Relaxed crystal structures

WNiRu (P4/nmm), relaxed in r2SCAN:
{"group": "P4/nmm", "origin": 2, "cell": {"a": 3.099, "c": 8.456}, "sites": [["W", "2c", 0.25, 0.25, 0.0984], ["Ni", "2c", 0.25, 0.25, 0.4353], ["Ru", "2c", 0.25, 0.25, 0.7315]]}

WNiRu (Ama2), relaxed in r2SCAN:
{"group": "Ama2", "cell": {"a": 4.273, "b": 4.656, "c": 8.005}, "sites": [["W", "4b", 0.25, 0.3183, 0], ["Ni", "4b", 0.25, 0.3418, 0.3289], ["Ru", "4b", 0.25, 0.3302, 0.6733]]}

WNiRu (P21/m), relaxed in r2SCAN:
{"group": "P2_1/m", "cell": {"a": 7.954, "b": 4.282, "c": 4.664, "beta": 89.16}, "sites": [["W", "2e", 0.9901, 0.25, 0.3231], ["W", "2e", 0.3269, 0.25, 0.3414], ["Ru", "2e", 0.6699, 0.25, 0.3239], ["Ni", "2e", 0.1659, 0.25, 0.8488], ["Ru", "2e", 0.4987, 0.25, 0.8334], ["Ni", "2e", 0.8352, 0.25, 0.8397]]}

WNiRu (P21/m), relaxed in r2SCAN:
{"group": "P2_1/m", "cell": {"a": 8.114, "b": 4.278, "c": 4.591, "beta": 90.14}, "sites": [["W", "2e", 0.9884, 0.25, 0.3089], ["W", "2e", 0.35, 0.25, 0.3411], ["Ni", "2e", 0.6562, 0.25, 0.3208], ["Ru", "2e", 0.1809, 0.25, 0.817], ["Ni", "2e", 0.5007, 0.25, 0.8366], ["Ru", "2e", 0.8245, 0.25, 0.8133]]}

WNiRu (Pnma), relaxed in r2SCAN:
{"group": "Pnma", "cell": {"a": 4.61, "b": 4.292, "c": 8.073}, "sites": [["W", "4c", 0.3334, 0.25, 0.3439], ["Ni", "4c", 0.3297, 0.25, 0.6743], ["Ru", "4c", 0.3201, 0.25, 1.0034]]}

WNiRu (Cmcm), relaxed in r2SCAN:
{"group": "Cmcm", "cell": {"a": 2.928, "b": 13.139, "c": 4.202}, "sites": [["W", "4c", 0, 0.1063, 0.25], ["Ru", "4c", 0, 0.4317, 0.25], ["Ni", "4c", 0, 0.762, 0.25]]}

WNiRu (P21/m), relaxed in r2SCAN:
{"group": "P2_1/m", "cell": {"a": 5.387, "b": 4.291, "c": 7.01, "beta": 79.25}, "sites": [["W", "2e", 0.9423, 0.25, 0.2242], ["W", "2e", 0.4455, 0.25, 0.221], ["Ni", "2e", 0.7816, 0.25, 0.8862], ["Ru", "2e", 0.2742, 0.25, 0.8902], ["Ni", "2e", 0.1, 0.25, 0.5555], ["Ru", "2e", 0.6248, 0.25, 0.5553]]}

WNiRu (P-6m2), relaxed in r2SCAN:
{"group": "P-6m2", "cell": {"a": 7.997, "c": 4.297}, "sites": [["W", "3j", 0.1172, 0.8828, 0], ["Ni", "3j", 0.4419, 0.5581, 0], ["Ru", "3j", 0.7831, 0.2169, 0], ["W", "3k", 0.5534, 0.4466, 0.5], ["Ni", "3k", 0.8927, 0.1073, 0.5], ["Ru", "3k", 0.2223, 0.7777, 0.5]]}

WNiRu (Pmn21), relaxed in r2SCAN:
{"group": "Pmn2_1", "cell": {"a": 4.239, "b": 4.718, "c": 7.957}, "sites": [["Ru", "2a", 0, 0.0952, 0], ["W", "2a", 0, 0.5928, 0.1499], ["W", "2a", 0, 0.0806, 0.3406], ["Ni", "2a", 0, 0.5815, 0.4894], ["Ni", "2a", 0, 0.0866, 0.6642], ["Ru", "2a", 0, 0.5819, 0.8205]]}

WNiRu (P21/m), relaxed in r2SCAN:
{"group": "P2_1/m", "cell": {"a": 9.225, "b": 4.301, "c": 9.181, "beta": 119.39}, "sites": [["W", "2e", 0.1689, 0.25, 0.1722], ["W", "2e", 0.4952, 0.25, 0.8231], ["W", "2e", 0.8319, 0.25, 0.5042], ["Ni", "2e", 0.8361, 0.25, 0], ["Ni", "2e", 0.16, 0.25, 0.6595], ["Ni", "2e", 0.498, 0.25, 0.3408], ["Ru", "2e", 0.0017, 0.25, 0.8374], ["Ru", "2e", 0.3394, 0.25, 0.4983], ["Ru", "2e", 0.6678, 0.25, 0.1693], ["W", "2e", 0.3326, 0.25, -0.0053], ["Ni", "2e", 0.662, 0.25, 0.6666], ["Ru", "2e", -0.005, 0.25, 0.3312]]}

WNiRu (Amm2), relaxed in r2SCAN:
{"group": "Amm2", "cell": {"a": 4.274, "b": 8.118, "c": 13.741}, "sites": [["W", "2a", 0, 0, 0.117], ["W", "4d", 0, 0.1745, 0.9417], ["Ni", "2a", 0, 0, 0.4439], ["Ni", "4d", 0, 0.6613, 0.7795], ["Ni", "2a", 0, 0, 0.777], ["Ru", "4d", 0, 0.173, 0.6102], ["W", "2b", 0.5, 0, 0.5559], ["W", "4e", 0.5, 0.8278, 0.7259], ["Ru", "2b", 0.5, 0, 0.8879], ["Ni", "4e", 0.5, 0.3365, 0.5557], ["Ru", "2b", 0.5, 0, 0.2225], ["Ru", "4e", 0.5, 0.3387, 0.8901]]}
